Relaxed point defects in Zn2GeSiP4 (I-4)

Each is one defect in a periodic cell, named by the atoms that it adds and removes. Nearby atoms may have rearranged, and its site needn't be the most stable one. Unless it was free, the lattice is the bulk crystal's, which may come from another functional.

Sb in place of one Si atom (Ge6P24SbSi5Zn12, charge -1), relaxed in r2SCAN:
48
Lattice="2.7064 -8.1193 -5.2975 2.7064 8.1193 -5.2975 8.1193 -2.7064 5.2975" pbc="T T T"
Zn 5.368 -2.692 -7.965
Si 8.101 -0.018 -7.971
Zn 5.328 2.722 -7.874
P 6.814 -1.366 -6.705
P 4.033 -4.114 -6.607
P 4.011 1.265 -6.599
Zn 8.103 -2.774 -5.323
Zn 2.727 -2.663 -5.268
Ge 5.513 -0.034 -5.346
Ge 5.306 -5.427 -5.136
P 7.086 1.218 -4.218
P 3.992 4.231 -4.115
P 12.104 -4.041 -3.958
P 9.544 -1.454 -3.974
P 6.677 -4.007 -3.897
P 4.147 -1.308 -3.916
P 3.983 -6.815 -3.841
Sb 5.213 2.379 -2.861
Zn 8.157 -5.392 -2.687
Si 10.842 -2.723 -2.66
Zn 8.178 -0.09 -2.687
Si 5.407 -2.662 -2.635
Zn 2.685 0.056 -2.614
Zn 8.08 5.328 -2.616
P 6.785 -6.839 -1.46
P 9.487 -9.426 -1.37
P 4.064 -3.95 -1.368
P 1.26 -1.371 -1.446
P 9.477 1.4 -1.427
P 6.688 3.912 -1.36
P 9.51 -3.988 -1.345
P 6.734 -1.368 -1.332
P 3.86 1.23 -0.953
Zn 5.525 -5.348 -0.167
Ge 2.665 -2.6 -0.069
Ge 8.103 -8.126 -0.022
Ge 8.145 -2.658 0.011
Zn 10.806 0.049 -0.05
Ge 8.119 2.676 -0.028
Zn 10.799 5.406 -0.009
Zn 5.434 -0.057 0.146
P 9.404 -6.726 1.338
P 6.822 -4.07 1.312
P 3.992 -1.379 1.398
P 9.441 -1.252 1.365
P 6.862 1.317 1.372
Si 8.084 -5.418 2.597
Si 8.126 0.012 2.678

Sb in place of one Si atom (Ge16P64SbSi15Zn32, charge +1), relaxed in r2SCAN:
128
Lattice="0 -10.8257 -10.595 -10.8257 0 -10.595 10.8257 0 -10.595" pbc="T T T"
P -1.383 -9.54 -27.862
P 1.424 -9.563 -25.273
P -1.423 -6.686 -25.268
P -4.121 -9.439 -25.141
Sb 0 -8.127 -23.845
Si -0.002 -2.71 -23.836
P 4.091 -9.423 -22.55
P -4.091 -6.828 -22.552
P -6.731 -9.422 -22.547
P -1.32 -4.005 -22.537
P -1.433 -9.54 -22.41
P 1.428 -6.708 -22.41
Ge -2.76 -8.108 -21.137
Ge 2.757 -8.144 -21.137
Zn -0.034 -5.38 -21.134
P -9.412 -9.517 -19.844
P -4.027 -9.522 -19.81
P 1.418 -9.515 -19.816
P 6.825 -9.515 -19.843
P -6.825 -6.735 -19.842
P -1.423 -6.736 -19.814
P 4.026 -6.728 -19.812
P -4.006 -4.108 -19.836
P 1.425 -4.099 -19.825
P -1.409 -1.324 -19.843
Zn -0.01 -2.724 -18.558
Zn -5.423 -8.113 -18.539
Zn -0.002 -8.126 -18.533
Zn 5.422 -8.137 -18.54
Si -2.718 -5.412 -18.524
Si 2.709 -5.421 -18.527
P -6.792 -9.551 -17.264
P -9.444 -6.709 -17.265
P 6.792 -6.701 -17.264
P -4.023 -1.306 -17.251
P 1.398 -1.333 -17.279
P -1.388 -9.536 -17.24
P 4.029 -9.534 -17.241
P -4.03 -6.718 -17.239
P 1.385 -6.715 -17.242
P -6.806 -4.119 -17.249
P -1.388 -4.12 -17.243
P 4.027 -4.12 -17.245
Zn 8.079 -8.153 -15.954
Zn -8.076 -8.095 -15.956
Ge -0.012 -0.062 -15.954
Zn -2.706 -8.125 -15.89
Zn 2.705 -8.126 -15.893
Ge -5.413 -5.409 -15.897
Ge -0.002 -5.418 -15.887
Ge 5.409 -5.417 -15.892
Zn -8.117 -2.712 -15.891
Zn -2.711 -2.714 -15.893
Zn 2.706 -2.72 -15.896
Ge -5.414 -0.016 -15.896
P -4.121 -9.441 -14.537
P 1.293 -9.441 -14.538
P -6.706 -6.809 -14.546
P -1.296 -6.808 -14.537
P 4.119 -6.808 -14.54
P -9.534 -4.032 -14.535
P -4.121 -4.028 -14.535
P 1.293 -4.024 -14.538
P 6.697 -4.012 -14.549
P -6.708 -1.396 -14.534
P -1.296 -1.391 -14.538
P 4.129 -1.411 -14.548
Zn -8.073 -5.386 -13.267
Zn 2.704 -5.419 -13.251
Zn -2.755 -0.039 -13.268
Si -5.41 -8.123 -13.244
Si 0 -8.124 -13.243
Si 5.407 -8.126 -13.245
Zn -2.705 -5.417 -13.249
Zn 8.084 -5.368 -13.23
Si -5.413 -2.711 -13.242
Si 0 -2.712 -13.243
Si 5.414 -2.712 -13.24
Zn 2.742 -0.056 -13.232
P -1.319 -9.422 -11.953
P -4.096 -6.826 -11.954
P 1.318 -6.828 -11.953
P -1.319 -4.004 -11.951
P 4.094 -4.01 -11.955
P -9.507 -1.418 -11.952
P 6.733 -1.416 -11.953
P -6.72 -4.003 -11.945
P -4.107 -1.422 -11.942
P 1.319 -1.418 -11.944
Ge -2.707 -8.126 -10.605
Ge 2.706 -8.124 -10.601
Zn -5.407 -5.42 -10.6
Zn -0.001 -5.419 -10.604
Zn 5.412 -5.418 -10.603
Ge -8.119 -2.712 -10.6
Ge -2.707 -2.713 -10.596
Ge 2.716 -2.716 -10.593
Ge 8.11 -2.71 -10.588
Zn -5.419 -0.004 -10.599
Zn 5.415 -0.009 -10.602
Zn 0.031 -0.045 -10.543
P -1.416 -6.733 -9.251
P -4.006 -4.098 -9.248
P 1.41 -4.101 -9.25
P -6.821 -1.326 -9.25
P -1.425 -1.326 -9.229
P 4.003 -1.318 -9.242
Zn 0 -8.123 -7.972
Si -2.709 -5.413 -7.961
Si 2.71 -5.411 -7.957
Zn -5.413 -2.711 -7.952
Zn 0.012 -2.701 -7.963
Zn 5.411 -2.713 -7.952
Si -8.118 -0.012 -7.962
Si 8.114 -0.012 -7.958
Si -2.709 -0.004 -7.932
Si 2.715 -0.012 -7.931
P -1.398 -4.09 -6.686
P -4.027 -1.304 -6.65
P 1.388 -1.305 -6.647
Ge 0.01 -5.361 -5.356
Zn -2.705 -2.704 -5.302
Ge -5.407 -0.007 -5.297
Ge 0.002 -0.007 -5.294
P -1.294 -1.398 -3.944
Zn -2.704 -0.006 -2.656
Zn 2.704 -0.004 -2.655
Zn 0.001 -0.005 -0.009

Sb in place of one Si atom (Ge16P64SbSi15Zn32, atomic moments summing to 0.5 μB), relaxed in r2SCAN:
128
Lattice="0 -10.8257 -10.595 -10.8257 0 -10.595 10.8257 0 -10.595" pbc="T T T"
P -1.386 -9.544 -27.871
P 1.405 -9.542 -25.281
P -1.395 -6.706 -25.265
P -4.129 -9.432 -25.161
Sb -0.004 -8.139 -23.745
P 4.076 -9.396 -22.553
P -6.732 -9.416 -22.549
P -4.088 -6.841 -22.549
P -1.316 -4.01 -22.543
P -1.548 -9.666 -22.376
P 1.521 -6.59 -22.401
Zn 5.399 -10.816 -21.21
Ge 2.706 -2.72 -21.196
Ge -2.773 -8.165 -21.143
Ge 2.757 -8.076 -21.147
Zn -0.013 -5.376 -21.136
P -9.417 -9.513 -19.846
P -4.06 -9.52 -19.781
P 1.414 -9.488 -19.847
P 6.821 -9.512 -19.85
P -6.826 -6.725 -19.844
P -1.426 -6.749 -19.849
P 4.046 -6.72 -19.787
P -4.006 -4.101 -19.841
P 1.422 -4.086 -19.806
P -1.416 -1.326 -19.849
Si 2.7 -10.816 -18.55
Si -2.71 -5.423 -18.55
Zn -0.013 -2.718 -18.556
Si 2.701 -0.015 -18.557
Zn -5.439 -8.11 -18.528
Zn -0.007 -8.118 -18.546
Zn 5.431 -8.132 -18.533
Si 2.714 -5.413 -18.523
P -6.805 -9.55 -17.265
P 4.021 -9.529 -17.252
P -9.445 -6.692 -17.276
P 6.8 -6.696 -17.263
P -6.804 -4.109 -17.254
P -1.396 -4.126 -17.255
P -4.028 -1.3 -17.257
P 1.391 -1.332 -17.28
P -1.393 -9.529 -17.242
P -4.029 -6.708 -17.25
P 1.384 -6.71 -17.244
P 4.029 -4.115 -17.237
Zn -8.099 -8.095 -15.959
Zn 8.099 -8.142 -15.953
Ge -0.002 -10.825 -15.89
Zn -2.711 -8.116 -15.895
Zn 2.704 -8.121 -15.896
Ge -5.408 -5.403 -15.903
Ge -0.007 -5.414 -15.892
Ge 5.415 -5.416 -15.892
Zn -2.713 -2.713 -15.904
Zn 2.703 -2.713 -15.895
Ge 0.001 -0.041 -15.948
Ge 5.403 -0.003 -15.891
P -6.705 -6.803 -14.566
P -9.538 -4.018 -14.555
P -1.296 -1.392 -14.557
P -4.128 -9.433 -14.543
P 1.293 -9.435 -14.536
P -1.3 -6.801 -14.535
P 4.115 -6.803 -14.541
P -4.125 -4.017 -14.538
P 1.286 -4.021 -14.538
P 6.701 -4.017 -14.539
P -6.707 -1.392 -14.537
P 4.12 -1.402 -14.54
Zn -2.713 -10.823 -13.255
Si -5.419 -8.114 -13.251
Si 5.41 -8.122 -13.25
Zn -2.714 -5.406 -13.252
Zn 2.701 -5.411 -13.252
Zn -8.048 -5.348 -13.303
Zn -2.79 -0.059 -13.302
Si -0.002 -8.118 -13.244
Zn 8.101 -5.393 -13.245
Si -5.415 -2.707 -13.232
Si -0.008 -2.701 -13.247
Si 5.41 -2.709 -13.244
Zn 2.72 -0.027 -13.247
P -1.322 -9.417 -11.956
P -4.102 -6.82 -11.956
P 1.315 -6.821 -11.951
P -6.714 -3.999 -11.953
P -1.326 -3.993 -11.954
P 4.093 -4.004 -11.954
P -9.506 -1.419 -11.953
P -4.115 -1.416 -11.951
P 6.726 -1.408 -11.955
P 1.308 -1.401 -11.948
Ge -2.71 -8.118 -10.606
Ge 2.706 -8.119 -10.6
Zn -5.413 -5.412 -10.597
Zn -0.004 -5.403 -10.607
Zn 5.417 -5.419 -10.611
Ge -2.709 -2.695 -10.595
Ge 2.707 -2.7 -10.605
Ge 8.111 -2.712 -10.604
Zn -5.42 -0.001 -10.599
Zn 0.004 -0.044 -10.535
P -1.418 -6.722 -9.253
P -4.007 -4.089 -9.251
P 1.41 -4.085 -9.252
P -6.828 -1.324 -9.255
P 3.996 -1.306 -9.25
P -1.429 -1.334 -9.199
Zn -0.005 -8.114 -7.973
Si -2.71 -5.401 -7.96
Si 2.708 -5.4 -7.963
Zn -5.419 -2.706 -7.954
Zn 5.407 -2.702 -7.963
Si 8.113 -0.01 -7.965
Zn 0.007 -2.701 -7.949
Si -2.723 -0.002 -7.925
P -1.399 -4.087 -6.68
P 1.389 -1.286 -6.656
P -4.037 -1.303 -6.641
Ge -0.006 -5.376 -5.348
Zn -2.711 -2.705 -5.3
Zn 2.708 -2.695 -5.306
Ge 5.403 -0.008 -5.31
P -1.297 -1.393 -3.943
Si 0 -2.71 -2.651
Zn 2.706 -0.003 -2.656
Zn -0.003 -0.005 -0.013
